Relaxed structures: P42/mnm RuO2(110) on Fm-3m NdSb(100)

2 cells of RuO2(110) on 2 of NdSb(100), with [1-10] along [001]; the film is strained by +2.7% and +1.1% in the plane and −0.9% along its normal. The learned potential PET-MAD placed the film on the substrate, for up to three pairs of terminations. DFT then relaxed up to 6 Å on each side of the interface, with the rest of the substrate held and the rest of the film rigid, and the same atoms of each slab alone.

The interface (8 Nd, 32 O, 16 Ru and 8 Sb atoms), relaxed in r2SCAN+rVV10:
64
Lattice="4.5158 4.5158 0 -4.5158 4.5158 0 0 0 38.4" pbc="T T F"
Sb -0.003 0.017 7.534
Sb -0.003 4.532 7.534
Nd -2.258 2.276 7.689
Nd 2.258 2.276 7.689
Nd 0 0.011 10.848
Nd 0 4.527 10.848
Sb -2.262 2.27 10.865
Sb 2.254 2.27 10.865
Nd -2.305 6.718 13.945
Sb -0.018 4.474 14.041
Sb 4.399 4.473 14.138
Nd 2.173 6.777 14.214
Sb -3.394 5.335 16.549
Nd -0.253 3.995 17.392
Sb 2.055 6.348 17.508
Nd -1.023 7.748 17.878
O 1.289 3.231 18.897
O -1.019 5.536 18.892
O -3.566 5.192 20.049
Ru 1.291 7.715 20.142
O -0.776 7.984 20.124
O -1.232 3.008 20.174
Ru 3.474 5.535 20.155
Ru -2.223 6.538 20.247
Ru 0.136 4.38 20.26
O 1.493 5.734 20.29
O 1.21 3.181 21.413
O -1.064 5.454 21.413
O 3.509 5.452 22.097
O 1.213 7.75 22.094
Ru 1.211 3.196 23.326
O -0.789 3.452 23.321
O 0.958 5.2 23.309
Ru -1.046 5.453 23.326
O -3.048 5.709 23.317
Ru 2.342 6.585 23.294
O -1.3 7.457 23.321
Ru 0.083 8.838 23.288
O 3.472 5.454 24.515
O 1.214 7.712 24.515
O 1.212 3.196 25.234
O -1.046 5.454 25.234
O -1.308 2.934 26.442
Ru 0.085 4.325 26.433
O -3.566 5.191 26.442
O 1.476 5.717 26.44
Ru -2.173 6.583 26.433
O -0.782 7.974 26.44
Ru 3.471 5.454 26.454
Ru 1.213 7.712 26.454
O 1.213 3.197 27.624
O -1.045 5.455 27.624
O 3.471 5.455 28.384
O 1.213 7.713 28.384
Ru 1.214 3.197 29.489
Ru -1.043 5.455 29.489
O -0.765 3.476 29.627
O 0.936 5.176 29.631
O -3.023 5.734 29.627
O -1.322 7.433 29.631
Ru 2.34 6.587 29.659
Ru 0.083 8.845 29.659
O 3.47 5.461 30.714
O 1.212 7.718 30.714

The strained slab of P42/mnm RuO2(110) alone (32 O and 16 Ru atoms), relaxed in r2SCAN+rVV10:
48
Lattice="4.5158 4.5158 0 -4.5158 4.5158 0 0 0 25.6" pbc="T T F"
O 1.218 3.187 6.974
O -1.04 5.445 6.974
Ru 0.089 4.316 8.019
Ru -2.169 6.574 8.019
O -1.315 2.91 8.08
O -3.573 5.168 8.08
O 1.495 5.72 8.079
O -0.763 7.978 8.079
Ru 3.477 5.444 8.21
Ru 1.219 7.702 8.21
O 1.218 3.186 9.303
O -1.04 5.444 9.303
O 3.476 5.443 10.063
O 1.218 7.701 10.063
Ru 1.217 3.185 11.219
O -0.781 3.445 11.226
O 0.957 5.183 11.227
Ru -1.041 5.443 11.219
O -3.039 5.703 11.226
Ru 2.347 6.572 11.248
O -1.301 7.441 11.227
Ru 0.089 8.829 11.248
O 3.476 5.442 12.44
O 1.218 7.7 12.44
O 1.216 3.184 13.159
O -1.041 5.442 13.159
O -1.304 2.922 14.367
Ru 0.089 4.313 14.358
O -3.561 5.18 14.367
Ru 3.475 5.442 14.38
O 1.48 5.705 14.365
Ru -2.169 6.571 14.358
Ru 1.217 7.7 14.38
O -0.778 7.963 14.365
O 1.217 3.185 15.55
O -1.041 5.443 15.55
O 3.475 5.443 16.309
O 1.217 7.701 16.309
Ru 1.219 3.185 17.414
Ru -1.039 5.443 17.414
O -0.761 3.465 17.552
O 0.94 5.164 17.556
O -3.019 5.722 17.552
Ru 2.345 6.575 17.584
O -1.318 7.422 17.556
Ru 0.087 8.833 17.584
O 3.474 5.449 18.639
O 1.216 7.707 18.639
